Relaxed structures: In0.125Ga0.875As0.125Sb0.875/In0.125Al0.6875Ga0.1875Sb on GaSb(001)

Each layer is strained to the substrate's lattice, and an alloy is one quasirandom cell.

A superlattice of the two layers (Al16As3Ga25In7Sb45), relaxed in r2SCAN:
96
Lattice="8.6394 0 0 0 8.6394 0 0 0 37.1569" pbc="T T T"
Ga 4.328 4.332 0.748
Ga 8.631 4.339 0.738
In 0.09 8.624 0.873
Ga 4.245 8.625 0.853
Sb 2.156 4.307 2.255
Sb 6.484 4.341 2.293
As 2.262 0.012 2.357
Sb 6.396 8.623 2.392
Ga 2.186 6.556 3.704
Ga 2.175 2.083 3.767
Ga 6.478 2.181 3.842
Ga 6.466 6.46 3.865
Sb 4.307 2.157 5.333
Sb 0.052 6.496 5.28
Sb 4.274 6.477 5.306
Sb 0.021 2.14 5.355
Ga 4.279 4.33 6.814
Ga 0.044 4.36 6.844
Ga 4.297 8.621 6.838
Ga 0.023 8.593 6.877
Sb 6.447 4.422 8.302
Sb 6.457 8.527 8.338
Sb 2.195 4.34 8.395
Sb 2.181 8.619 8.423
Ga 2.189 2.178 9.887
In 6.454 2.161 9.912
Ga 2.265 6.461 9.976
Ga 6.344 6.468 9.983
Sb 8.637 6.402 11.366
Sb 4.212 2.145 11.545
Sb 0.108 2.241 11.455
As 4.288 6.49 11.465
Ga 4.291 4.434 12.908
Ga 0.026 4.35 12.991
Ga 4.212 8.526 12.984
In 0.119 8.612 13.032
Sb 6.46 4.332 14.45
Sb 2.182 4.363 14.505
As 2.263 8.593 14.546
Sb 6.394 8.625 14.491
Ga 2.197 2.062 15.911
Ga 6.45 2.159 15.984
Ga 6.487 6.477 15.988
Ga 2.179 6.574 15.993
Sb 0.021 2.136 17.478
Sb 4.304 2.08 17.503
Sb 8.637 6.504 17.513
Sb 4.344 6.554 17.492
Al 0.006 4.321 19.035
Al 8.618 0 19.087
In 4.318 4.328 19.121
Al 4.349 8.625 19.115
Sb 2.158 8.554 20.607
Sb 6.489 0.011 20.696
Sb 6.589 4.309 20.724
Sb 2.054 4.406 20.691
Al 6.496 6.482 22.249
In 2.148 2.14 22.272
Al 6.498 2.159 22.276
Ga 2.138 6.5 22.265
Sb 0.001 6.493 23.822
Sb 4.313 6.471 23.795
Sb 4.399 2.172 23.894
Sb 8.561 2.157 23.918
Ga 4.322 4.346 25.398
Al 8.635 4.348 25.4
Al 4.326 8.618 25.389
Al 8.632 8.621 25.396
Sb 2.165 4.333 26.948
Sb 6.473 4.334 26.949
Sb 2.149 8.637 26.93
Sb 6.489 8.629 26.932
Al 6.495 2.149 28.481
Al 2.143 2.155 28.492
Ga 2.139 6.495 28.487
Al 6.493 6.493 28.477
Sb 4.322 2.07 29.996
Sb 4.323 6.568 29.965
Sb 8.635 2.169 30.081
Sb 8.627 6.476 30.052
In 4.351 4.335 31.598
Al 8.611 4.338 31.64
Al 4.329 8.62 31.621
Al 8.625 8.626 31.62
Sb 2.158 8.551 33.142
Sb 2.099 4.409 33.191
Sb 6.475 8.634 33.205
Sb 6.54 4.32 33.309
Al 6.463 2.126 34.81
In 2.169 2.154 34.784
Ga 2.162 6.484 34.785
Al 6.466 6.509 34.816
Sb 0.018 6.441 36.314
Sb 8.563 2.205 36.39
Sb 4.289 6.505 36.378
Sb 4.383 2.129 36.456
